Relaxed surfaces of SiC (P63mc)

Miller indices refer to the conventional cell with roughly a = 3.1 Å, c = 20.1 Å. A slab's termination, or an adsorbate's site, needn't be the most stable one. Unless it was free, the lattice is the bulk crystal's, which may come from another functional.

A (10-10) slab (32 C and 32 Si atoms), relaxed in r2SCAN:
64
Lattice="3.0765 0 0 0 20.173 0 0 0 23.489" pbc="T T F"
C 0 14.411 6.951
C 0 19.515 6.954
Si 0 12.699 7.053
Si 0 17.804 7.061
Si 1.538 0.084 7.597
C 1.538 11.865 7.623
Si 1.538 15.105 7.651
C 1.538 16.979 7.668
C 1.538 1.887 7.831
C 1.538 6.876 7.873
Si 1.538 10.051 7.917
Si 1.538 5.134 8.01
Si 0 2.479 8.565
Si 0 7.485 8.615
C 0 9.404 8.618
C 0 4.377 8.652
Si 1.538 12.643 9.543
C 1.538 14.512 9.494
Si 1.538 17.703 9.496
C 1.538 19.57 9.518
Si 0 0.025 10.364
C 0 1.906 10.447
C 0 11.97 10.364
Si 0 15.145 10.376
C 0 17.033 10.36
Si 0 5.059 10.463
C 0 6.949 10.463
Si 0 10.087 10.462
Si 1.538 2.524 11.287
C 1.538 4.42 11.333
Si 1.538 7.565 11.337
C 1.538 9.465 11.303
Si 0 12.61 12.202
C 0 14.506 12.156
Si 0 17.651 12.152
C 0 19.551 12.186
Si 1.538 0.001 13.027
C 1.538 11.993 13.042
Si 1.538 15.146 13.026
C 1.538 17.036 13.026
C 1.538 1.884 13.125
Si 1.538 5.058 13.113
C 1.538 6.946 13.129
Si 1.538 10.111 13.125
Si 0 2.556 13.946
C 0 4.426 13.996
Si 0 7.617 13.993
C 0 9.484 13.971
C 1.538 14.464 14.837
Si 1.538 12.565 14.924
Si 1.538 17.572 14.874
C 1.538 19.491 14.871
Si 0 15.22 15.479
C 0 16.963 15.616
Si 0 20.137 15.572
C 0 11.974 15.658
Si 0 5.018 15.838
C 0 6.892 15.821
C 0 1.778 15.866
Si 0 10.17 15.892
Si 1.538 2.613 16.436
Si 1.538 7.718 16.428
C 1.538 4.324 16.538
C 1.538 9.429 16.535

A (11-20) slab (56 C and 56 Si atoms), relaxed in r2SCAN:
112
Lattice="5.3286 0 0 0 20.173 0 0 0 22.9494" pbc="T T F"
C 0.007 1.855 6.834
C 5.321 11.942 6.834
C 1.763 4.333 6.9
C 0.027 6.858 6.895
C 1.744 9.397 6.922
C 3.566 14.42 6.9
C 5.301 16.944 6.895
C 3.585 19.483 6.922
Si 5.154 0.12 7.072
Si 1.595 2.605 7.098
Si 0.178 5.125 7.065
Si 1.601 7.662 7.084
Si 0.174 10.206 7.072
Si 3.734 12.692 7.098
Si 5.151 15.211 7.065
Si 3.727 17.748 7.084
Si 4.445 2.513 8.328
Si 2.673 5.026 8.347
Si 4.445 7.549 8.347
Si 0.884 12.599 8.328
Si 2.655 15.112 8.347
Si 0.884 17.635 8.347
C 2.684 1.865 8.388
C 4.432 4.398 8.384
C 2.686 6.917 8.381
C 4.431 9.439 8.371
Si 2.674 10.072 8.364
C 2.644 11.951 8.388
C 0.897 14.484 8.384
C 2.642 17.004 8.381
C 0.897 19.526 8.371
Si 2.654 20.159 8.364
Si 5.314 0.008 9.944
C 5.323 1.897 9.925
Si 1.776 2.525 9.945
C 1.793 4.421 9.934
Si 0.013 5.047 9.942
C 5.326 6.944 9.933
Si 1.777 7.57 9.944
C 1.791 9.465 9.938
Si 0.014 10.094 9.944
C 0.006 11.984 9.925
Si 3.553 12.611 9.945
C 3.536 14.507 9.934
Si 5.316 15.134 9.942
C 0.002 17.03 9.933
Si 3.552 17.657 9.944
C 3.538 19.552 9.938
Si 2.663 -0.001 11.475
C 2.67 1.889 11.475
Si 4.448 2.519 11.475
C 4.446 4.415 11.475
Si 2.669 5.04 11.475
C 2.674 6.937 11.475
Si 4.449 7.565 11.475
C 4.443 9.464 11.475
Si 2.666 10.086 11.475
C 2.659 11.975 11.475
Si 0.88 12.605 11.475
C 0.883 14.501 11.475
Si 2.659 15.127 11.475
C 2.655 17.023 11.475
Si 0.879 17.652 11.475
C 0.885 19.55 11.475
Si 5.314 0.008 13.006
C 5.323 1.897 13.024
Si 1.776 2.525 13.005
C 1.793 4.421 13.015
Si 0.013 5.047 13.007
C 5.326 6.944 13.016
Si 1.777 7.57 13.005
C 1.791 9.465 13.011
Si 0.014 10.094 13.006
C 0.006 11.984 13.024
Si 3.553 12.611 13.005
C 3.536 14.507 13.015
Si 5.316 15.134 13.007
C 0.002 17.03 13.016
Si 3.552 17.657 13.005
C 3.538 19.552 13.011
C 2.684 1.865 14.561
Si 4.445 2.513 14.621
C 4.432 4.398 14.566
Si 2.673 5.026 14.602
C 2.686 6.917 14.568
Si 4.445 7.549 14.602
C 4.431 9.439 14.578
Si 2.674 10.072 14.586
C 2.644 11.951 14.561
Si 0.884 12.599 14.621
C 0.897 14.484 14.566
Si 2.655 15.112 14.602
C 2.642 17.004 14.568
Si 0.884 17.635 14.602
C 0.897 19.526 14.578
Si 2.654 20.159 14.586
Si 5.154 0.12 15.877
Si 1.595 2.605 15.851
Si 0.178 5.125 15.885
Si 1.601 7.662 15.866
Si 0.174 10.206 15.877
Si 3.734 12.692 15.851
Si 5.151 15.211 15.885
Si 3.727 17.748 15.866
C 1.763 4.333 16.05
C 1.744 9.397 16.027
C 3.566 14.42 16.05
C 3.585 19.483 16.027
C 0.007 1.855 16.115
C 0.027 6.858 16.055
C 5.321 11.942 16.115
C 5.301 16.944 16.055

A (21-30) slab (88 C and 88 Si atoms), relaxed in r2SCAN:
176
Lattice="8.1395 0 0 0 20.173 0 0 0 24.4614" pbc="T T F"
C 0.595 14.4 6.893
C 0.612 19.492 6.929
Si 0.741 12.684 7.082
Si 0.71 17.772 7.085
C 2.354 1.869 7.173
C 2.356 6.852 7.233
C 2.333 11.918 7.161
C 2.283 16.941 7.223
Si 2.119 0.137 7.362
Si 2.482 5.116 7.433
Si 2.487 10.188 7.421
Si 2.117 15.215 7.353
C 4.069 4.339 7.584
C 4.048 9.381 7.59
Si 3.859 7.64 7.741
Si 3.852 2.605 7.753
C 5.834 19.512 7.947
C 5.837 14.43 7.95
Si 7.5 0.089 8.071
C 7.507 11.888 8.057
Si 5.854 12.712 8.083
Si 7.521 15.099 8.093
C 7.529 16.981 8.119
Si 5.885 17.795 8.089
C 7.56 1.898 8.205
C 7.583 6.877 8.288
Si 1.104 2.491 8.42
Si 7.631 5.134 8.434
C 1.16 4.384 8.496
Si 1.14 7.496 8.462
C 1.154 9.409 8.458
Si 7.64 10.125 8.454
Si 2.917 12.598 8.794
C 2.927 14.477 8.846
Si 2.918 17.652 8.806
C 2.928 19.536 8.846
Si 4.661 0 9.165
C 4.682 1.877 9.225
Si 4.681 5.016 9.179
C 4.686 6.917 9.22
Si 4.665 10.058 9.184
C 4.635 11.934 9.2
Si 4.658 15.118 9.162
C 4.64 17 9.189
Si 6.446 2.493 9.481
Si 6.425 7.522 9.529
C 6.4 4.391 9.57
C 6.399 9.433 9.552
Si 0.021 12.64 9.923
C 8.135 14.513 9.854
Si 0.007 17.687 9.869
C 8.134 19.557 9.869
Si 1.722 0.021 10.199
C 1.754 1.908 10.206
Si 1.769 5.049 10.233
C 1.755 6.948 10.224
C 1.754 11.973 10.184
Si 1.74 15.14 10.202
C 1.751 17.03 10.189
Si 1.771 10.086 10.253
Si 3.488 2.52 10.559
C 3.512 4.421 10.565
Si 3.493 7.557 10.576
C 3.509 9.458 10.556
Si 5.218 12.62 10.899
C 5.215 14.505 10.878
Si 5.224 17.669 10.883
C 5.219 19.555 10.888
Si 6.972 0.009 11.191
C 6.975 1.896 11.236
C 6.97 11.976 11.207
Si 6.962 15.131 11.204
C 6.969 17.025 11.198
Si 6.983 5.048 11.253
C 6.976 6.943 11.251
Si 6.987 10.088 11.269
Si 0.582 2.518 11.531
C 0.591 4.419 11.568
Si 0.588 7.557 11.569
C 0.589 9.461 11.556
Si 2.315 12.607 11.898
C 2.322 14.5 11.873
Si 2.316 17.656 11.87
C 2.33 19.553 11.885
Si 4.072 0.003 12.216
C 4.081 1.89 12.244
Si 4.077 5.043 12.241
C 4.084 6.938 12.249
Si 4.068 10.089 12.245
C 4.059 11.976 12.217
Si 4.062 15.129 12.221
C 4.055 17.025 12.212
Si 5.824 2.52 12.563
C 5.817 4.414 12.588
Si 5.824 7.569 12.591
C 5.81 9.466 12.576
Si 7.557 12.604 12.93
C 7.548 14.505 12.893
Si 7.552 17.643 12.893
C 7.55 19.547 12.905
Si 1.153 0.002 13.192
C 1.165 11.983 13.225
Si 1.157 15.135 13.209
C 1.164 17.03 13.21
C 1.169 1.889 13.255
Si 1.178 5.045 13.257
C 1.17 6.939 13.264
Si 1.167 10.095 13.271
Si 2.921 2.533 13.563
C 2.925 4.418 13.584
Si 2.915 7.583 13.578
C 2.92 9.469 13.573
Si 4.651 12.607 13.903
C 4.627 14.508 13.896
Si 4.647 17.643 13.885
C 4.631 19.544 13.906
Si 6.368 -0.001 14.209
Si 6.371 15.135 14.228
C 6.384 17.034 14.238
C 6.386 1.886 14.278
Si 6.399 5.054 14.259
C 6.389 6.943 14.272
Si 6.417 10.107 14.262
C 6.386 11.995 14.256
Si 8.119 2.554 14.539
C 0.004 4.426 14.608
Si 8.133 7.6 14.592
C 0.005 9.471 14.593
C 1.739 14.478 14.891
Si 1.714 17.609 14.932
C 1.741 19.52 14.91
Si 1.693 12.58 14.981
C 3.457 11.963 15.237
C 3.454 17.003 15.242
C 3.504 1.848 15.261
Si 3.482 5.031 15.299
C 3.5 6.914 15.273
Si 3.479 10.087 15.296
Si 3.459 15.103 15.282
Si 3.475 20.144 15.277
C 5.213 4.39 15.616
C 5.212 9.45 15.616
Si 5.222 2.512 15.667
Si 5.222 7.566 15.655
Si 0.499 0.038 16.007
Si 7.035 12.578 16.041
C 6.979 14.471 15.966
Si 0.509 15.221 16.027
Si 6.999 17.583 15.999
C 6.985 19.496 16.004
C 0.557 16.963 16.174
C 0.61 6.895 16.343
C 0.579 11.984 16.257
C 0.633 1.801 16.405
Si 2.285 2.625 16.378
Si 0.619 5.012 16.368
Si 2.254 7.708 16.372
Si 0.639 10.176 16.39
C 2.302 4.343 16.511
C 2.305 9.426 16.514
Si 4.287 12.692 16.708
Si 4.28 17.727 16.72
C 4.071 14.426 16.877
C 4.092 19.467 16.871
Si 5.653 0.102 17.04
Si 5.657 15.203 17.029
Si 6.023 5.129 17.108
Si 6.02 10.224 17.1
C 5.856 6.855 17.239
C 5.783 16.939 17.229
C 5.806 1.831 17.3
C 5.786 11.956 17.288
Si 7.398 2.598 17.379
Si 7.429 7.685 17.377
C 7.528 9.406 17.533
C 7.544 4.314 17.568

A (20-21) slab (64 C and 64 Si atoms), relaxed in r2SCAN with the first 48 atoms held:
128
Lattice="3.0765 0 0 1.5382 40.4339 0 0 0 24.59" pbc="T T F"
C 3.076 11.6 10.363
Si 1.538 2.105 10.626
Si 3.076 14.746 10.571
C 3.076 16.638 10.696
C 1.538 3.997 10.751
Si 1.538 32.416 10.848
Si 3.076 19.778 10.903
Si 1.538 7.142 10.959
C 3.076 21.664 11.028
C 1.538 34.307 10.973
C 1.538 9.033 11.084
Si 3.076 24.811 11.236
Si 1.538 37.452 11.18
C 1.538 39.344 11.305
C 3.076 26.702 11.36
Si 3.076 29.843 11.568
C 3.076 31.729 11.692
Si 3.076 34.875 11.9
Si 1.538 22.234 11.955
C 3.076 36.767 12.025
C 1.538 24.126 12.08
Si 3.076 12.111 12.177
Si 3.076 39.907 12.232
C 3.076 14.003 12.302
Si 1.538 27.271 12.288
C 1.538 1.36 12.357
C 1.538 29.163 12.413
Si 3.076 17.148 12.51
Si 1.538 4.506 12.565
C 3.076 19.039 12.635
C 1.538 6.397 12.69
Si 1.538 9.538 12.897
C 1.538 11.424 13.022
Si 1.538 14.571 13.229
Si 3.076 1.929 13.285
C 3.076 3.821 13.41
C 1.538 16.462 13.354
Si 3.076 32.24 13.506
Si 3.076 6.966 13.617
Si 1.538 19.602 13.562
C 3.076 34.132 13.631
C 3.076 8.858 13.742
C 1.538 21.489 13.686
Si 3.076 37.277 13.839
Si 1.538 24.635 13.894
C 1.538 26.527 14.019
C 3.076 39.169 13.964
Si 1.538 29.667 14.226
C 1.538 2.738 7.004
Si 3.076 12.496 7.092
C 3.076 14.213 7.11
Si 1.538 4.799 7.373
C 1.538 6.637 7.366
Si 3.076 17.592 7.439
C 3.076 19.305 7.438
C 1.538 11.62 7.601
Si 1.538 9.767 7.729
Si 1.538 14.866 7.849
Si 3.076 2.413 7.942
C 1.538 16.734 7.994
Si 1.538 19.999 8.128
C 3.076 4.32 8.234
Si 3.076 7.175 8.196
C 3.076 9.104 8.411
C 1.538 21.79 8.448
Si 3.076 32.665 8.4
C 3.076 34.38 8.422
C 3.076 39.47 8.747
Si 1.538 25.054 8.805
C 1.538 26.801 8.784
Si 3.076 37.748 8.76
C 1.538 31.794 8.916
Si 1.538 29.946 9.01
Si 3.076 22.349 9.21
Si 1.538 35.01 9.177
C 1.538 36.884 9.301
C 3.076 24.245 9.386
Si 1.538 40.098 9.505
C 3.076 1.551 9.647
Si 1.538 12.303 9.56
C 1.538 14.171 9.649
Si 3.076 27.364 9.566
C 3.076 29.278 9.711
Si 1.538 17.352 9.866
Si 3.076 4.726 10.007
C 3.076 6.603 10.047
C 1.538 19.212 10.003
Si 3.076 9.698 10.279
C 1.538 31.561 14.308
Si 1.538 34.736 14.546
Si 3.076 22.097 14.574
C 3.076 23.955 14.736
C 1.538 36.625 14.675
Si 1.538 39.718 14.848
Si 1.538 11.855 14.909
Si 3.076 27.132 14.931
C 3.076 1.128 14.997
C 1.538 13.761 14.994
C 3.076 28.994 15.042
Si 1.538 16.883 15.221
Si 3.076 4.221 15.305
C 1.538 18.801 15.332
C 3.076 6.118 15.386
C 3.076 11.187 15.585
Si 3.076 9.357 15.696
Si 3.076 14.493 15.67
Si 1.538 1.74 15.893
C 3.076 16.22 15.921
C 1.538 3.508 15.98
Si 1.538 6.889 16.045
Si 3.076 19.395 16.09
Si 1.538 32.032 16.216
C 1.538 8.592 16.296
C 1.538 33.936 16.312
C 3.076 21.208 16.424
Si 3.076 24.429 16.612
Si 1.538 37.132 16.582
C 3.076 26.296 16.709
C 1.538 39.052 16.665
C 3.076 31.356 16.882
Si 3.076 29.541 16.995
Si 3.076 34.699 16.975
Si 1.538 21.999 17.054
C 3.076 36.416 17.231
Si 3.076 39.975 17.223
C 1.538 23.699 17.27
Si 1.538 27.073 17.372
C 1.538 28.771 17.599
